Relaxed structures: Pnma CaTiO3(010) on P42/nmc ZrO2(100)

2 cells of CaTiO3(010) on 3 of ZrO2(100), with [001] along [001]; the film is strained by −0.9% and −3.0% in the plane and +1.5% along its normal. The learned potential PET-MAD placed the film on the substrate, for up to three pairs of terminations. DFT then relaxed up to 6 Å on each side of the interface, with the rest of the substrate held and the rest of the film rigid, and the same atoms of each slab alone.

The interface (20 Ca, 126 O, 20 Ti and 33 Zr atoms), relaxed in r2SCAN+rVV10:
199
Lattice="0 5.2012 0 -10.7875 0 0 0 0 51.2" pbc="T T F"
O -8.991 0.977 6.69
O -5.395 0.977 6.69
O -1.799 0.977 6.69
O -8.99 3.428 6.745
O -5.395 3.428 6.745
O -1.799 3.428 6.745
Zr -7.192 2.107 7.029
Zr -3.596 2.107 7.029
Zr 0 2.107 7.029
Zr -8.989 4.759 8.294
Zr -5.393 4.759 8.294
Zr -1.797 4.759 8.294
O -10.786 0.749 8.548
O -7.19 0.749 8.548
O -3.594 0.749 8.548
O -7.193 3.389 8.582
O -3.597 3.389 8.582
O -0.001 3.389 8.582
O -8.992 4.185 10.358
O -5.396 4.185 10.358
O -1.8 4.185 10.358
O -8.989 1.598 10.513
O -5.393 1.598 10.513
O -1.797 1.598 10.513
Zr -10.785 2.546 10.516
Zr -7.189 2.546 10.516
Zr -3.593 2.546 10.516
Zr -8.99 0 12.2
Zr -5.394 0 12.2
Zr -1.798 0 12.2
O -7.192 1.041 12.2
O -3.596 1.041 12.2
O 0 1.041 12.2
O -7.192 3.642 12.2
O -3.596 3.642 12.2
O 0 3.642 12.2
O -8.99 1.559 13.998
O -5.394 1.559 13.998
O -1.798 1.559 13.998
Zr -7.192 2.601 13.998
Zr -3.596 2.601 13.998
Zr 0 2.601 13.998
O -8.99 4.16 13.998
O -5.394 4.16 13.998
O -1.798 4.16 13.998
Zr -8.99 0 15.796
Zr -5.394 0 15.796
Zr -1.798 0 15.796
O -7.192 1.041 15.796
O -3.596 1.041 15.796
O 0 1.041 15.796
O -7.192 3.642 15.796
O -3.596 3.642 15.796
O 0 3.642 15.796
O -8.99 1.559 17.594
O -5.394 1.559 17.594
O -1.798 1.559 17.594
Zr -7.192 2.601 17.594
Zr -3.596 2.601 17.594
Zr 0 2.601 17.594
O -8.99 4.16 17.594
O -5.394 4.16 17.594
O -1.798 4.16 17.594
Zr -8.99 0 19.392
Zr -5.394 0 19.392
Zr -1.798 0 19.392
O -7.192 1.041 19.392
O -3.596 1.041 19.392
O 0 1.041 19.392
O -7.192 3.642 19.392
O -3.596 3.642 19.392
O 0 3.642 19.392
O -9.042 1.613 21.038
O -1.726 1.573 21.14
Zr -10.774 2.611 21.12
O -5.408 4.074 21.09
Zr -7.231 2.555 21.178
Zr -3.546 2.562 21.166
O -1.859 4.165 21.233
O -5.386 1.476 21.265
O -8.937 4.184 21.294
O -7.354 1.032 22.858
O -3.455 1 22.892
Zr -5.408 5.164 22.872
O -0.053 3.466 23
O -3.771 3.633 22.99
O -7.004 3.656 23.045
Zr -1.81 4.866 23.21
Zr -8.922 4.79 23.306
O -10.706 0.769 23.516
O -5.388 1.158 24.528
Zr -3.675 2.286 24.621
O -9.041 3.234 24.636
O -1.859 3.465 24.647
Zr -7.072 2.332 24.674
Zr -0.184 2.264 24.857
O -2.07 0.906 25.085
O -5.315 3.677 25.111
O -8.154 0.571 25.217
O -3.955 2.129 26.725
O -9.756 1.951 26.754
O -6.921 2.422 26.771
O -1.308 2.503 26.889
Ti -5.168 3.652 27.001
Ti -7.966 0.844 27.072
Ti -2.344 0.954 27.107
O -3.725 4.754 27.359
Ti -10.531 3.482 27.51
O -6.447 5.016 27.479
O -0.965 4.977 27.529
O -9.098 4.602 27.66
Ca -4.974 0.904 28.96
O -2.587 1.317 29.038
O -5.238 3.164 29.016
Ca -2.428 3.6 28.983
Ca -10.376 0.831 29.149
O -8.084 1.373 29.072
Ca -7.573 3.591 29.073
O -10.775 3.049 29.201
O -9.025 4.579 30.696
O -3.614 4.595 30.702
O -6.309 5.104 30.656
O -0.932 5.074 30.729
Ti -2.531 0.947 31
Ti -7.918 0.952 30.959
Ti -5.21 3.55 30.972
Ti -10.627 3.548 31.104
O -9.508 1.992 31.35
O -4.109 1.995 31.289
O -6.807 2.504 31.277
O -1.417 2.473 31.357
O -7.819 0.564 32.934
O -2.425 0.564 32.934
Ca -5.462 1.004 32.934
Ca -0.068 1.004 32.934
Ca -8.16 3.49 32.933
Ca -2.766 3.49 32.933
O -10.518 3.925 32.934
O -5.125 3.925 32.934
O -9.511 2.005 34.563
O -4.117 2.005 34.563
O -6.811 2.492 34.564
O -1.417 2.492 34.564
Ti -7.922 0.95 34.867
Ti -2.528 0.95 34.867
Ti -10.617 3.552 34.867
Ti -5.223 3.552 34.867
O -9.03 4.608 35.169
O -3.636 4.608 35.169
O -6.332 5.096 35.172
O -0.938 5.096 35.172
Ca -10.382 0.898 36.801
Ca -4.988 0.898 36.801
O -8.025 1.335 36.801
O -2.631 1.335 36.801
O -10.717 3.177 36.801
O -5.324 3.177 36.801
Ca -7.682 3.611 36.801
Ca -2.288 3.611 36.801
O -9.03 4.608 38.433
O -3.636 4.608 38.433
O -6.332 5.095 38.431
O -0.938 5.095 38.431
Ti -7.922 0.949 38.736
Ti -2.528 0.949 38.736
Ti -10.618 3.551 38.734
Ti -5.224 3.551 38.734
O -9.51 2.006 39.04
O -4.116 2.006 39.04
O -6.811 2.491 39.04
O -1.417 2.491 39.04
O -7.825 0.589 40.648
O -2.431 0.589 40.648
Ca -5.465 0.991 40.636
Ca -0.071 0.991 40.636
Ca -8.161 3.509 40.635
Ca -2.767 3.509 40.635
O -10.521 3.912 40.648
O -5.128 3.912 40.648
O -9.563 1.964 42.341
O -4.17 1.964 42.341
O -6.866 2.537 42.341
O -1.472 2.537 42.341
Ti -7.899 0.944 42.626
Ti -2.505 0.944 42.626
Ti -10.594 3.556 42.624
Ti -5.2 3.556 42.624
O -8.996 4.567 42.836
O -3.602 4.567 42.836
O -6.299 5.136 42.838
O -0.905 5.136 42.838
Ca -10.368 1.006 44.346
Ca -4.975 1.006 44.346
Ca -7.67 3.495 44.343
Ca -2.276 3.495 44.343
O -8.039 1.232 44.518
O -2.646 1.232 44.518
O -10.734 3.273 44.519
O -5.34 3.273 44.519

The strained slab of Pnma CaTiO3(010) alone (20 Ca, 60 O and 20 Ti atoms), relaxed in r2SCAN+rVV10:
100
Lattice="0 5.2012 0 -10.7875 0 0 0 0 30.72" pbc="T T F"
O -9.504 2.016 6.532
O -4.111 2.015 6.532
O -6.807 2.474 6.531
O -1.413 2.474 6.532
Ti -7.839 1.048 6.922
Ti -2.446 1.049 6.922
Ti -10.536 3.444 6.922
Ti -5.142 3.443 6.923
O -9.146 4.682 7.106
O -3.752 4.681 7.106
O -6.449 5.01 7.106
O -1.056 5.01 7.106
Ca -10.397 0.835 8.634
Ca -5.002 0.834 8.635
Ca -7.7 3.657 8.635
Ca -2.305 3.658 8.636
O -8.003 1.363 8.752
O -2.609 1.363 8.752
O -10.699 3.128 8.752
O -5.306 3.127 8.752
O -9.011 4.599 10.357
O -3.618 4.6 10.357
O -6.315 5.092 10.355
O -0.921 5.092 10.355
Ti -7.948 0.942 10.691
Ti -2.554 0.942 10.691
Ti -10.645 3.553 10.69
Ti -5.251 3.553 10.69
O -9.488 2.009 11.002
O -4.094 2.009 11.002
O -6.791 2.482 11.002
O -1.397 2.482 11.001
O -7.817 0.564 12.597
O -2.424 0.564 12.597
Ca -5.461 1.004 12.597
Ca -0.067 1.004 12.597
Ca -8.159 3.491 12.596
Ca -2.765 3.491 12.596
O -10.517 3.926 12.596
O -5.123 3.926 12.596
O -9.51 2.005 14.226
O -4.116 2.005 14.226
O -6.81 2.492 14.227
O -1.416 2.492 14.227
Ti -7.921 0.951 14.53
Ti -2.527 0.951 14.53
Ti -10.616 3.553 14.53
Ti -5.222 3.553 14.53
O -9.029 4.608 14.832
O -3.635 4.608 14.832
O -6.33 5.097 14.835
O -0.937 5.097 14.835
Ca -10.38 0.898 16.464
Ca -4.987 0.898 16.464
O -8.024 1.335 16.464
O -2.63 1.335 16.464
O -10.716 3.177 16.464
O -5.322 3.177 16.464
Ca -7.681 3.611 16.464
Ca -2.287 3.611 16.464
O -9.028 4.608 18.096
O -3.635 4.608 18.096
O -6.331 5.096 18.094
O -0.937 5.096 18.094
Ti -7.92 0.95 18.399
Ti -2.527 0.95 18.399
Ti -10.617 3.552 18.397
Ti -5.223 3.552 18.397
O -9.509 2.006 18.703
O -4.115 2.006 18.703
O -6.809 2.492 18.703
O -1.416 2.492 18.703
O -7.824 0.59 20.311
O -2.43 0.59 20.311
Ca -5.463 0.991 20.299
Ca -0.07 0.991 20.299
Ca -8.16 3.509 20.297
Ca -2.766 3.509 20.297
O -10.52 3.912 20.311
O -5.126 3.912 20.311
O -9.562 1.964 22.004
O -4.168 1.964 22.004
O -6.865 2.537 22.004
O -1.471 2.537 22.004
Ti -7.897 0.945 22.289
Ti -2.504 0.945 22.289
Ti -10.593 3.557 22.287
Ti -5.199 3.557 22.287
O -8.995 4.568 22.499
O -3.601 4.568 22.499
O -6.298 5.136 22.501
O -0.904 5.136 22.501
Ca -10.367 1.007 24.009
Ca -4.974 1.007 24.009
Ca -7.669 3.495 24.006
Ca -2.275 3.495 24.006
O -8.038 1.232 24.181
O -2.644 1.232 24.181
O -10.733 3.273 24.181
O -5.339 3.273 24.181

The interface (20 Ca, 126 O, 20 Ti and 33 Zr atoms), relaxed in r2SCAN+rVV10:
199
Lattice="0 5.2012 0 -10.7875 0 0 0 0 51.2" pbc="T T F"
O -8.991 0.977 6.579
O -5.395 0.977 6.579
O -1.799 0.977 6.579
O -8.99 3.428 6.634
O -5.395 3.428 6.634
O -1.799 3.428 6.634
Zr -7.192 2.107 6.919
Zr -3.596 2.107 6.919
Zr 0 2.107 6.919
Zr -8.989 4.759 8.184
Zr -5.393 4.759 8.184
Zr -1.797 4.759 8.184
O -10.786 0.749 8.438
O -7.19 0.749 8.438
O -3.594 0.749 8.438
O -7.193 3.389 8.471
O -3.597 3.389 8.471
O -0.001 3.389 8.471
O -8.992 4.185 10.248
O -5.396 4.185 10.248
O -1.8 4.185 10.248
O -8.989 1.598 10.403
O -5.393 1.598 10.403
O -1.797 1.598 10.403
Zr -10.785 2.546 10.406
Zr -7.189 2.546 10.406
Zr -3.593 2.546 10.406
Zr -8.99 0 12.09
Zr -5.394 0 12.09
Zr -1.798 0 12.09
O -7.192 1.041 12.09
O -3.596 1.041 12.09
O 0 1.041 12.09
O -7.192 3.642 12.09
O -3.596 3.642 12.09
O 0 3.642 12.09
O -8.99 1.559 13.888
O -5.394 1.559 13.888
O -1.798 1.559 13.888
Zr -7.192 2.601 13.888
Zr -3.596 2.601 13.888
Zr 0 2.601 13.888
O -8.99 4.16 13.888
O -5.394 4.16 13.888
O -1.798 4.16 13.888
Zr -8.99 0 15.686
Zr -5.394 0 15.686
Zr -1.798 0 15.686
O -7.192 1.041 15.686
O -3.596 1.041 15.686
O 0 1.041 15.686
O -7.192 3.642 15.686
O -3.596 3.642 15.686
O 0 3.642 15.686
O -8.99 1.559 17.484
O -5.394 1.559 17.484
O -1.798 1.559 17.484
Zr -7.192 2.601 17.484
Zr -3.596 2.601 17.484
Zr 0 2.601 17.484
O -8.99 4.16 17.484
O -5.394 4.16 17.484
O -1.798 4.16 17.484
Zr -8.99 0 19.282
Zr -5.394 0 19.282
Zr -1.798 0 19.282
O -7.192 1.041 19.282
O -3.596 1.041 19.282
O 0 1.041 19.282
O -7.192 3.642 19.282
O -3.596 3.642 19.282
O 0 3.642 19.282
O -9.006 1.597 20.97
O -1.773 1.598 21.032
Zr -7.213 2.533 20.981
Zr -10.784 2.595 21.006
O -5.398 1.543 21.087
Zr -3.547 2.576 21.069
O -5.336 4.134 21.085
O -9.024 4.2 21.095
O -1.84 4.213 21.129
O -7.259 0.936 22.829
O -3.594 0.989 22.824
O -0.043 3.534 22.833
O -7.247 3.556 22.78
Zr -5.357 5.09 22.914
O -10.733 0.944 22.994
O -3.508 3.67 23.006
Zr -9.02 4.905 23.079
Zr -1.733 5.039 23.15
Zr -7.209 2.332 24.369
O -5.437 1.205 24.613
Zr -10.776 2.326 24.585
Zr -3.851 2.476 24.58
O -9.018 3.601 24.633
O -5.611 3.778 24.627
O -1.953 1.466 24.691
O -8.861 1.113 24.915
O -1.1 4.121 24.955
O -3.537 3.216 26.419
O -0.036 1.957 26.802
Ca -5.568 4.257 26.884
Ca -10.527 4.378 26.862
Ca -2.359 1.414 26.991
O -6.157 1.908 27.049
O -8.204 3.933 27.122
Ca -8.41 1.626 27.196
O -4.014 0.414 28.313
O -1.319 5.133 28.415
O -9.474 0.437 28.746
Ti -5.679 1.586 28.768
O -6.624 5.143 28.833
Ti -0.206 1.573 28.933
Ti -8.215 4.152 28.922
Ti -2.976 4.178 28.927
O -1.845 2.571 29.03
O -9.881 3.035 29.173
O -4.496 3.067 29.177
O -7.23 2.568 29.359
O -2.795 4.551 30.738
O -0.22 1.206 30.813
Ca -3.191 1.661 30.827
Ca -0.383 4.114 30.795
O -5.439 1.173 30.886
Ca -8.559 1.595 30.905
Ca -5.879 4.108 30.866
O -8.271 4.543 30.914
O -7.207 2.619 32.468
O -1.814 2.619 32.468
O -9.901 3.106 32.468
O -4.508 3.106 32.468
Ti -5.619 1.564 32.771
Ti -0.225 1.564 32.771
Ti -8.314 4.166 32.771
Ti -2.92 4.166 32.771
O -6.726 0.021 33.073
O -1.333 0.021 33.073
O -9.422 0.509 33.077
O -4.028 0.509 33.077
Ca -8.078 1.512 34.706
Ca -2.684 1.512 34.706
O -5.721 1.949 34.705
O -0.327 1.949 34.705
O -8.414 3.791 34.705
O -3.02 3.791 34.705
Ca -10.772 4.225 34.705
Ca -5.378 4.225 34.705
O -6.726 0.021 36.337
O -1.332 0.021 36.337
O -9.422 0.508 36.335
O -4.029 0.508 36.335
Ti -5.618 1.563 36.64
Ti -0.224 1.563 36.64
Ti -8.315 4.165 36.638
Ti -2.921 4.165 36.638
O -7.206 2.62 36.944
O -1.813 2.62 36.944
O -9.901 3.105 36.944
O -4.507 3.105 36.944
O -5.515 1.178 38.573
O -0.121 1.178 38.573
Ca -8.552 1.618 38.573
Ca -3.158 1.618 38.573
Ca -5.857 4.104 38.572
Ca -0.463 4.104 38.572
O -8.215 4.539 38.573
O -2.821 4.539 38.573
O -7.189 2.623 40.169
O -1.795 2.623 40.169
O -9.886 3.096 40.169
O -4.492 3.096 40.169
Ti -5.645 1.554 40.47
Ti -0.251 1.554 40.47
Ti -8.342 4.167 40.47
Ti -2.948 4.167 40.47
O -6.714 0.013 40.805
O -1.32 0.013 40.805
O -9.411 0.506 40.807
O -4.017 0.506 40.807
O -5.708 1.975 42.409
O -0.314 1.975 42.409
O -8.404 3.745 42.408
O -3.01 3.745 42.408
Ca -8.095 1.451 42.521
Ca -2.701 1.451 42.521
Ca -5.399 4.27 42.52
Ca -0.005 4.27 42.52
O -6.843 0.093 44.06
O -1.45 0.093 44.06
O -9.541 0.424 44.06
O -4.147 0.424 44.06
Ti -5.535 1.663 44.237
Ti -0.142 1.663 44.237
Ti -8.232 4.059 44.235
Ti -2.838 4.059 44.235
O -7.202 2.63 44.628
O -1.808 2.63 44.628
O -9.897 3.088 44.63
O -4.503 3.088 44.63

The strained slab of Pnma CaTiO3(010) alone (20 Ca, 60 O and 20 Ti atoms), relaxed in r2SCAN+rVV10:
100
Lattice="0 5.2012 0 -10.7875 0 0 0 0 30.72" pbc="T T F"
O -5.731 1.837 6.528
O -0.334 1.836 6.528
O -8.428 3.879 6.529
O -3.032 3.878 6.528
Ca -8.056 1.612 6.705
Ca -2.659 1.611 6.706
Ca -10.753 4.103 6.705
Ca -5.357 4.103 6.705
O -9.377 0.548 8.218
O -3.984 0.548 8.215
O -6.68 5.167 8.216
O -1.287 5.168 8.216
Ti -5.585 1.551 8.426
Ti -0.19 1.551 8.428
Ti -8.282 4.163 8.428
Ti -2.888 4.163 8.428
O -7.261 2.567 8.71
O -1.867 2.568 8.71
O -9.958 3.148 8.71
O -4.564 3.148 8.709
O -5.522 1.198 10.397
O -0.129 1.198 10.397
Ca -8.557 1.603 10.42
Ca -3.164 1.604 10.419
Ca -5.859 4.112 10.419
Ca -0.466 4.111 10.42
O -8.219 4.517 10.398
O -2.826 4.518 10.397
O -7.206 2.612 12.018
O -1.812 2.612 12.018
O -9.9 3.099 12.018
O -4.506 3.099 12.018
Ti -5.617 1.557 12.321
Ti -0.224 1.557 12.321
Ti -8.312 4.159 12.322
Ti -2.919 4.159 12.322
O -6.725 0.014 12.623
O -1.331 0.014 12.623
O -9.421 0.502 12.627
O -4.027 0.502 12.627
Ca -8.077 1.505 14.256
Ca -2.683 1.505 14.256
O -5.72 1.942 14.256
O -0.326 1.942 14.256
O -8.412 3.784 14.255
O -3.019 3.784 14.255
Ca -10.771 4.218 14.255
Ca -5.377 4.218 14.255
O -6.725 0.014 15.887
O -1.331 0.014 15.887
O -9.421 0.501 15.885
O -4.027 0.501 15.885
Ti -5.617 1.556 16.19
Ti -0.223 1.556 16.19
Ti -8.313 4.158 16.189
Ti -2.92 4.158 16.189
O -7.205 2.613 16.494
O -1.811 2.613 16.494
O -9.899 3.099 16.494
O -4.506 3.099 16.494
O -5.514 1.171 18.124
O -0.12 1.171 18.124
Ca -8.551 1.611 18.124
Ca -3.157 1.611 18.124
Ca -5.855 4.097 18.122
Ca -0.462 4.097 18.122
O -8.213 4.532 18.123
O -2.82 4.532 18.123
O -7.188 2.616 19.72
O -1.794 2.616 19.72
O -9.885 3.09 19.719
O -4.491 3.09 19.719
Ti -5.644 1.546 20.02
Ti -0.25 1.546 20.02
Ti -8.341 4.16 20.02
Ti -2.947 4.16 20.02
O -6.712 0.006 20.355
O -1.319 0.006 20.355
O -9.409 0.499 20.357
O -4.016 0.499 20.357
O -5.706 1.968 21.959
O -0.313 1.968 21.959
O -8.403 3.738 21.959
O -3.009 3.738 21.959
Ca -8.094 1.444 22.072
Ca -2.7 1.444 22.072
Ca -5.397 4.263 22.07
Ca -0.004 4.263 22.07
O -6.842 0.086 23.611
O -1.448 0.086 23.611
O -9.54 0.417 23.61
O -4.146 0.417 23.61
Ti -5.534 1.656 23.787
Ti -0.14 1.656 23.787
Ti -8.231 4.052 23.785
Ti -2.837 4.052 23.785
O -7.2 2.623 24.178
O -1.807 2.623 24.178
O -9.896 3.081 24.18
O -4.502 3.081 24.18
